Relaxed surfaces of Sr2HI2 (P-4m2)

Miller indices refer to the conventional cell with roughly a = 4.4 Å, c = 8.4 Å. A slab's termination, or an adsorbate's site, needn't be the most stable one. Unless it was free, the lattice is the bulk crystal's, which may come from another functional.

A (001) slab (2 H, 4 I and 4 Sr atoms, net moment 2 μB), relaxed in r2SCAN+rVV10:
10
Lattice="4.4103 0 0 0 4.4103 0 0 0 28.5756" pbc="T T F"
I 0 2.205 7.603
Sr 2.205 0 9.05
H 0 0 10.34
Sr 0 2.205 11.646
I 2.205 0 12.994
I 0 2.205 15.581
Sr 2.205 0 16.929
H 0 0 18.236
Sr 0 2.205 19.526
I 2.205 0 20.973
